Relaxed structures from a DFT study of Al on Si's site at the 30° Shockley partial in Si (Fd-3m)

They can include metastable forms and reference structures, such as a clean host or a free molecule. Learned potentials proposed many of the starting structures, and made any amorphous part.

The defect in the dipole's cell (AlSi575, net moment 1 μB), relaxed in r2SCAN:
576
Lattice="20.5541 -18.8822 0.9265 19.5229 18.8822 -0.7957 0 0 15.3992" pbc="T T T"
Si 11.99 9.031 -0.323
Si 27.568 9.823 -0.259
Si 16.499 5.889 -0.153
Si 25.384 6.669 -0.169
Si 25.362 9.018 -0.181
Si 14.23 9.812 -0.208
Si 14.252 12.182 -0.192
Si 16.55 3.532 -0.084
Si 23.228 3.529 -0.066
Si 23.173 5.882 -0.122
Si 18.724 6.669 -0.124
Si 18.704 9.026 -0.142
Si 20.929 9.807 -0.136
Si 20.936 12.165 -0.11
Si 23.157 12.949 -0.134
Si 16.494 12.96 -0.125
Si 16.55 15.323 -0.052
Si 23.192 15.306 -0.069
Si 21.019 2.741 -0.043
Si 18.795 16.11 -0.026
Si 12.379 -0.412 0.141
Si 18.914 -0.398 0.084
Si 14.551 0.389 0.069
Si 21.119 0.386 0.065
Si 12.422 -2.78 0.268
Si 25.759 -2.748 0.255
Si 28.073 -6.682 0.399
Si 10.288 -6.036 0.439
Si 10.283 -3.728 0.437
Si 30.306 -3.489 0.436
Si 30.299 -5.864 0.496
Si 8.047 -6.727 0.557
Si 5.876 -2.773 0.669
Si 32.56 -2.783 0.759
Si 5.953 -0.392 0.845
Si 3.789 0.41 0.936
Si 39.546 -0.404 1.063
Si 37.351 0.398 1.117
Si 4.064 2.764 1.16
Si 6.332 3.53 1.24
Al 32.799 -0.396 1.252
Si 6.377 5.894 1.317
Si 33.119 3.59 1.443
Si 33.135 5.932 1.49
Si 8.626 6.647 1.516
Si 28.703 6.715 1.62
Si 28.688 9.053 1.637
Si 10.874 9.841 1.575
Si 9.186 -0.625 1.716
Si 10.95 2.693 1.679
Si 30.904 2.857 1.683
Si 13.135 5.88 1.677
Si 26.507 5.893 1.745
Si 15.355 9.032 1.73
Si 13.173 3.516 1.761
Si 26.552 3.54 1.799
Si 19.842 5.882 1.81
Si 15.366 6.669 1.755
Si 22.06 6.664 1.803
Si 22.037 9.017 1.786
Si 17.587 9.813 1.778
Si 24.253 9.799 1.752
Si 24.253 12.148 1.773
Si 17.602 12.174 1.803
Si 19.833 12.956 1.823
Si 24.479 0.388 1.947
Si 17.68 2.744 1.863
Si 24.352 2.743 1.859
Si 19.897 3.527 1.87
Si 19.883 15.314 1.893
Si 22.11 16.107 1.878
Si 15.596 -0.4 2.043
Si 22.273 -0.4 1.981
Si 28.803 -0.373 1.974
Si 11.246 0.367 2.038
Si 17.802 0.391 2.006
Si 17.962 -16.113 2.099
Si 20.187 -15.319 2.077
Si 20.178 -3.535 2.115
Si 15.725 -2.755 2.131
Si 22.395 -2.753 2.12
Si 20.242 -12.961 2.153
Si 15.821 -12.16 2.21
Si 22.47 -12.178 2.167
Si 15.822 -9.81 2.235
Si 22.487 -9.819 2.198
Si 18.038 -9.027 2.196
Si 24.718 -9.041 2.243
Si 18.016 -6.673 2.183
Si 24.707 -6.679 2.223
Si 13.57 -5.907 2.247
Si 20.233 -5.89 2.172
Si 13.527 -3.554 2.194
Si 26.902 -3.529 2.221
Si 26.937 -5.893 2.298
Si 9.169 -2.884 2.328
Si 29.123 -2.703 2.292
Si 30.848 0.61 2.343
Si 29.199 -9.854 2.4
Si 11.388 -9.067 2.355
Si 11.375 -6.729 2.375
Si 31.445 -6.658 2.455
Si 6.941 -5.957 2.501
Si 6.96 -3.618 2.544
Si 33.694 -5.897 2.652
Si 33.722 -3.528 2.699
Si 7.257 0.366 2.694
Si 35.992 -2.76 2.801
Si 2.719 -0.406 2.853
Si 0.528 0.4 2.906
Si 36.272 -0.405 3.04
Si 7.478 2.706 3.148
Si 34.121 0.436 3.169
Si 34.211 2.789 3.343
Si 32.029 6.714 3.432
Si 9.748 3.433 3.535
Si 9.753 5.824 3.475
Si 11.991 9.03 3.527
Si 29.794 3.722 3.563
Si 29.787 6.029 3.561
Si 11.987 6.649 3.575
Si 14.229 9.814 3.643
Si 27.582 9.809 3.59
Si 14.318 2.736 3.727
Si 27.656 2.765 3.727
Si 16.494 5.884 3.697
Si 23.183 5.882 3.726
Si 18.72 6.667 3.726
Si 25.394 6.673 3.677
Si 18.704 9.026 3.705
Si 25.368 9.023 3.667
Si 20.929 9.808 3.713
Si 14.248 12.184 3.662
Si 20.943 12.167 3.736
Si 16.489 12.96 3.729
Si 23.166 12.951 3.713
Si 21.027 2.742 3.805
Si 16.544 3.526 3.767
Si 23.236 3.527 3.781
Si 16.538 15.323 3.8
Si 23.214 15.309 3.774
Si 18.782 16.108 3.83
Si 18.956 -0.396 3.922
Si 25.506 -0.401 3.931
Si 14.439 0.385 3.95
Si 21.16 0.389 3.903
Si 27.672 0.396 3.866
Si 21.276 -16.114 3.995
Si 16.89 -15.299 4.049
Si 23.518 -15.32 4.018
Si 19.056 -2.75 4.03
Si 12.227 -0.43 4.047
Si 23.577 -12.961 4.095
Si 16.925 -12.948 4.119
Si 19.142 -12.165 4.088
Si 19.149 -9.81 4.118
Si 21.371 -9.031 4.12
Si 21.35 -6.675 4.106
Si 16.903 -5.893 4.109
Si 23.575 -5.897 4.133
Si 16.849 -3.54 4.055
Si 23.523 -3.541 4.069
Si 12.415 -2.776 4.125
Si 25.742 -2.748 4.108
Si 25.819 -12.186 4.159
Si 25.844 -9.819 4.182
Si 14.713 -9.03 4.17
Si 14.693 -6.681 4.16
Si 28.092 -6.658 4.249
Si 12.509 -9.837 4.251
Si 28.084 -9.038 4.297
Si 10.244 -5.916 4.295
Si 30.329 -5.833 4.343
Si 10.225 -3.555 4.3
Si 30.341 -3.442 4.279
Si 8.045 -6.727 4.408
Si 5.918 -2.792 4.511
Si 32.626 -2.714 4.633
Si 6.134 -0.431 4.631
Si 3.928 0.393 4.739
Si 30.914 0.625 4.767
Si 32.98 -0.384 5.037
Si 39.499 -0.407 4.951
Si 37.306 0.397 5.016
Si 4.085 2.756 4.999
Si 6.347 3.521 5.073
Si 6.386 5.889 5.158
Si 33.131 3.631 5.274
Si 33.138 5.962 5.342
Si 30.93 2.878 5.402
Si 8.632 6.647 5.361
Si 10.874 9.845 5.424
Si 10.923 2.679 5.543
Si 13.127 5.868 5.53
Si 28.695 6.726 5.52
Si 28.686 9.061 5.514
Si 13.159 3.5 5.615
Si 26.543 3.546 5.649
Si 26.499 5.899 5.603
Si 15.361 6.66 5.605
Si 22.062 6.664 5.649
Si 15.354 9.024 5.577
Si 22.037 9.017 5.634
Si 17.587 9.807 5.626
Si 24.253 9.796 5.601
Si 24.249 12.145 5.627
Si 17.607 12.168 5.648
Si 28.97 -0.355 5.718
Si 17.685 2.744 5.709
Si 24.344 2.745 5.718
Si 19.901 3.528 5.717
Si 19.845 5.883 5.657
Si 19.838 12.953 5.668
Si 19.893 15.311 5.734
Si 22.122 16.107 5.717
Si 15.632 -0.401 5.848
Si 17.828 0.392 5.827
Si 24.431 0.391 5.849
Si 20.183 -15.317 5.935
Si 22.239 -0.401 5.865
Si 17.957 -16.116 5.96
Si 20.238 -12.959 6.006
Si 22.467 -12.172 6.021
Si 22.488 -9.813 6.048
Si 18.04 -9.024 6.048
Si 18.014 -6.671 6.038
Si 20.231 -5.89 6.025
Si 13.534 -3.557 6.043
Si 20.174 -3.536 5.969
Si 15.731 -2.755 5.972
Si 22.389 -2.754 5.975
Si 11.092 0.347 5.987
Si 15.827 -12.151 6.057
Si 15.824 -9.804 6.087
Si 24.721 -9.033 6.095
Si 24.715 -6.669 6.072
Si 13.576 -5.91 6.089
Si 26.948 -5.878 6.145
Si 26.916 -3.511 6.065
Si 29.151 -2.689 6.133
Si 29.202 -9.852 6.247
Si 11.388 -9.069 6.181
Si 11.378 -6.732 6.176
Si 31.443 -6.653 6.308
Si 9.144 -2.875 6.306
Si 6.936 -5.96 6.355
Si 6.943 -3.623 6.423
Si 33.689 -5.892 6.505
Si 33.724 -3.521 6.58
Si 2.785 -0.406 6.65
Si 7.096 0.394 6.644
Si 35.989 -2.761 6.663
Si 0.593 0.4 6.715
Si 36.152 -0.397 6.924
Si 9.144 -0.622 6.959
Si 33.94 0.42 7.046
Si 7.449 2.724 7.017
Si 34.158 2.782 7.178
Si 9.746 5.83 7.328
Si 32.027 6.724 7.286
Si 9.733 3.442 7.39
Si 29.85 3.555 7.401
Si 29.828 5.913 7.403
Si 11.984 6.649 7.425
Si 11.992 9.03 7.374
Si 27.566 9.826 7.443
Si 16.5 5.886 7.544
Si 25.383 6.67 7.532
Si 25.362 9.02 7.519
Si 14.232 9.811 7.488
Si 14.256 12.179 7.504
Si 14.331 2.735 7.573
Si 27.66 2.767 7.569
Si 16.551 3.53 7.614
Si 23.227 3.531 7.635
Si 23.172 5.884 7.579
Si 18.725 6.668 7.575
Si 18.705 9.026 7.555
Si 20.93 9.806 7.563
Si 20.938 12.163 7.588
Si 23.158 12.948 7.565
Si 16.498 12.954 7.573
Si 16.557 15.315 7.645
Si 23.194 15.305 7.629
Si 25.629 -0.395 7.744
Si 27.839 0.42 7.654
Si 21.018 2.742 7.657
Si 18.801 16.106 7.673
Si 21.293 -16.115 7.839
Si 12.38 -0.413 7.841
Si 18.911 -0.397 7.786
Si 14.552 0.388 7.769
Si 21.114 0.388 7.77
Si 16.861 -15.318 7.902
Si 23.532 -15.322 7.858
Si 23.583 -12.963 7.939
Si 19.132 -12.174 7.939
Si 16.84 -3.537 7.908
Si 23.531 -3.535 7.916
Si 19.047 -2.75 7.882
Si 16.91 -12.959 7.969
Si 25.825 -12.192 8.003
Si 19.147 -9.816 7.968
Si 25.846 -9.823 8.029
Si 14.708 -9.032 8.022
Si 21.37 -9.032 7.971
Si 14.682 -6.682 8.014
Si 21.355 -6.674 7.955
Si 16.893 -5.891 7.961
Si 23.581 -5.893 7.981
Si 12.422 -2.78 7.967
Si 25.757 -2.746 7.954
Si 12.492 -9.814 8.105
Si 28.084 -9.04 8.145
Si 28.088 -6.658 8.099
Si 10.288 -6.036 8.139
Si 10.284 -3.728 8.137
Si 30.326 -3.443 8.139
Si 30.323 -5.835 8.197
Si 8.047 -6.726 8.258
Si 5.878 -2.774 8.368
Si 32.598 -2.716 8.512
Si 5.959 -0.393 8.541
Si 3.797 0.41 8.633
Si 39.559 -0.408 8.757
Si 37.368 0.396 8.808
Si 4.067 2.765 8.859
Si 6.335 3.531 8.939
Si 32.818 -0.376 8.974
Si 6.378 5.895 9.016
Si 33.117 3.609 9.143
Si 33.134 5.948 9.189
Si 8.627 6.648 9.214
Si 28.7 6.72 9.324
Si 28.687 9.057 9.341
Si 10.876 9.84 9.272
Si 9.187 -0.626 9.415
Si 10.95 2.692 9.378
Si 30.908 2.873 9.367
Si 13.136 5.878 9.376
Si 26.505 5.896 9.447
Si 15.358 9.025 9.424
Si 13.174 3.515 9.46
Si 26.551 3.543 9.5
Si 19.841 5.883 9.511
Si 15.368 6.664 9.452
Si 22.059 6.665 9.504
Si 22.036 9.018 9.487
Si 17.588 9.81 9.476
Si 24.253 9.8 9.453
Si 24.252 12.149 9.474
Si 17.605 12.17 9.502
Si 19.836 12.953 9.521
Si 17.68 2.744 9.564
Si 24.351 2.745 9.56
Si 19.897 3.528 9.571
Si 19.887 15.31 9.592
Si 22.113 16.106 9.577
Si 15.595 -0.4 9.744
Si 22.272 -0.4 9.684
Si 28.831 -0.377 9.656
Si 11.246 0.366 9.737
Si 17.8 0.391 9.708
Si 24.477 0.39 9.652
Si 17.967 -16.117 9.797
Si 20.191 -15.319 9.776
Si 20.177 -3.535 9.815
Si 15.725 -2.754 9.831
Si 22.394 -2.753 9.82
Si 20.242 -12.962 9.852
Si 15.822 -12.158 9.91
Si 22.471 -12.178 9.867
Si 15.823 -9.809 9.935
Si 22.487 -9.818 9.897
Si 18.038 -9.026 9.895
Si 24.72 -9.039 9.943
Si 18.016 -6.673 9.882
Si 24.709 -6.677 9.922
Si 13.57 -5.906 9.947
Si 20.232 -5.89 9.871
Si 13.527 -3.553 9.895
Si 26.902 -3.526 9.919
Si 26.94 -5.89 9.998
Si 9.169 -2.885 10.028
Si 29.127 -2.705 10
Si 30.894 0.612 9.973
Si 29.201 -9.852 10.098
Si 11.386 -9.062 10.057
Si 11.374 -6.725 10.076
Si 31.449 -6.659 10.155
Si 6.941 -5.956 10.202
Si 6.96 -3.618 10.245
Si 33.7 -5.907 10.347
Si 33.744 -3.541 10.42
Si 7.258 0.365 10.394
Si 36.012 -2.774 10.503
Si 2.729 -0.408 10.548
Si 0.542 0.399 10.598
Si 36.297 -0.418 10.724
Si 34.13 0.38 10.806
Si 7.478 2.705 10.847
Si 34.202 2.759 11.016
Si 32.028 6.716 11.133
Si 9.748 3.432 11.233
Si 9.752 5.822 11.173
Si 11.991 9.026 11.225
Si 29.798 3.711 11.263
Si 29.79 6.02 11.257
Si 11.987 6.646 11.273
Si 14.232 9.803 11.336
Si 27.581 9.81 11.293
Si 14.317 2.736 11.427
Si 27.657 2.766 11.427
Si 16.493 5.885 11.397
Si 23.182 5.883 11.427
Si 18.719 6.667 11.426
Si 25.393 6.674 11.379
Si 18.704 9.026 11.406
Si 25.367 9.024 11.368
Si 20.928 9.808 11.413
Si 14.255 12.167 11.353
Si 20.943 12.166 11.438
Si 16.493 12.953 11.428
Si 23.166 12.951 11.414
Si 21.027 2.743 11.505
Si 16.543 3.526 11.467
Si 23.236 3.528 11.483
Si 16.544 15.314 11.508
Si 23.214 15.309 11.475
Si 18.786 16.105 11.529
Si 18.955 -0.395 11.623
Si 25.529 -0.399 11.623
Si 21.159 0.389 11.605
Si 27.705 0.398 11.559
Si 21.28 -16.115 11.694
Si 16.884 -15.317 11.746
Si 23.52 -15.321 11.717
Si 19.056 -2.75 11.73
Si 12.225 -0.429 11.748
Si 14.438 0.386 11.65
Si 16.919 -12.96 11.816
Si 23.578 -12.961 11.794
Si 19.137 -12.173 11.786
Si 19.146 -9.815 11.817
Si 21.369 -9.033 11.819
Si 21.35 -6.676 11.804
Si 16.903 -5.893 11.809
Si 23.575 -5.898 11.831
Si 16.848 -3.539 11.755
Si 23.523 -3.541 11.767
Si 12.415 -2.776 11.825
Si 25.743 -2.748 11.807
Si 25.82 -12.187 11.858
Si 25.844 -9.82 11.881
Si 14.714 -9.03 11.87
Si 14.693 -6.681 11.86
Si 28.092 -6.661 11.948
Si 12.508 -9.834 11.952
Si 28.084 -9.041 11.996
Si 10.243 -5.915 11.997
Si 30.33 -5.842 12.043
Si 10.224 -3.554 12.001
Si 30.346 -3.452 11.983
Si 8.044 -6.726 12.11
Si 5.918 -2.792 12.211
Si 32.634 -2.735 12.341
Si 6.134 -0.43 12.333
Si 3.926 0.391 12.44
Si 30.952 0.601 12.432
Si 39.513 -0.41 12.637
Si 33.018 -0.404 12.704
Si 37.33 0.394 12.701
Si 4.084 2.755 12.699
Si 6.346 3.519 12.773
Si 6.385 5.886 12.857
Si 33.138 3.61 12.963
Si 33.141 5.947 13.034
Si 30.94 2.854 13.094
Si 8.631 6.643 13.06
Si 10.872 9.838 13.122
Si 10.922 2.68 13.243
Si 13.126 5.869 13.231
Si 28.7 6.717 13.22
Si 28.688 9.055 13.212
Si 13.158 3.501 13.315
Si 26.501 5.897 13.302
Si 15.36 6.661 13.306
Si 22.061 6.664 13.349
Si 15.353 9.025 13.278
Si 22.036 9.017 13.335
Si 17.586 9.807 13.327
Si 24.252 9.797 13.302
Si 24.248 12.145 13.328
Si 28.999 -0.365 13.412
Si 17.684 2.746 13.41
Si 24.347 2.744 13.417
Si 19.9 3.528 13.418
Si 26.546 3.545 13.35
Si 19.844 5.883 13.358
Si 17.606 12.168 13.352
Si 19.837 12.953 13.37
Si 19.892 15.312 13.437
Si 22.121 16.108 13.418
Si 15.631 -0.401 13.548
Si 17.827 0.393 13.527
Si 24.445 0.39 13.542
Si 20.185 -15.318 13.632
Si 22.248 -0.402 13.56
Si 17.96 -16.118 13.657
Si 20.238 -12.96 13.705
Si 22.467 -12.174 13.719
Si 22.487 -9.814 13.747
Si 18.039 -9.026 13.747
Si 18.014 -6.673 13.736
Si 20.231 -5.891 13.724
Si 13.533 -3.557 13.743
Si 20.175 -3.536 13.668
Si 15.73 -2.755 13.672
Si 22.391 -2.755 13.674
Si 11.089 0.348 13.687
Si 15.827 -12.156 13.755
Si 15.824 -9.807 13.785
Si 24.72 -9.035 13.794
Si 24.713 -6.672 13.77
Si 13.575 -5.91 13.789
Si 26.946 -5.884 13.844
Si 26.915 -3.515 13.763
Si 29.151 -2.704 13.835
Si 29.2 -9.858 13.947
Si 11.388 -9.07 13.882
Si 11.378 -6.733 13.876
Si 31.441 -6.663 14.009
Si 9.143 -2.874 14.006
Si 6.935 -5.959 14.056
Si 6.942 -3.622 14.124
Si 33.694 -5.921 14.19
Si 33.728 -3.565 14.277
Si 7.092 0.394 14.347
Si 35.983 -2.763 14.36
Si 2.779 -0.405 14.352
Si 0.584 0.398 14.416
Si 36.18 -0.395 14.598
Si 9.142 -0.622 14.66
Si 33.995 0.425 14.69
Si 7.448 2.724 14.718
Si 34.176 2.779 14.868
Si 9.745 5.83 15.028
Si 32.033 6.711 14.983
Si 9.732 3.442 15.09
Si 29.86 3.535 15.103
Si 29.835 5.897 15.1
Si 11.983 6.65 15.126
Si 27.854 0.417 15.35
Si 14.331 2.736 15.273
Si 27.665 2.763 15.268
Si 25.64 -0.397 15.439
Si 21.289 -16.116 15.538
Si 16.866 -15.31 15.597
Si 23.528 -15.326 15.558
Si 23.58 -12.967 15.638
Si 19.136 -12.17 15.638
Si 16.84 -3.538 15.607
Si 23.533 -3.535 15.615
Si 19.048 -2.751 15.581
Si 16.916 -12.954 15.669
Si 25.821 -12.199 15.703
Si 19.149 -9.813 15.667
Si 25.839 -9.833 15.728
Si 14.708 -9.035 15.72
Si 21.372 -9.031 15.67
Si 14.682 -6.685 15.712
Si 21.356 -6.673 15.654
Si 16.893 -5.893 15.66
Si 23.582 -5.893 15.681
Si 12.495 -9.824 15.802
Si 28.074 -9.056 15.845
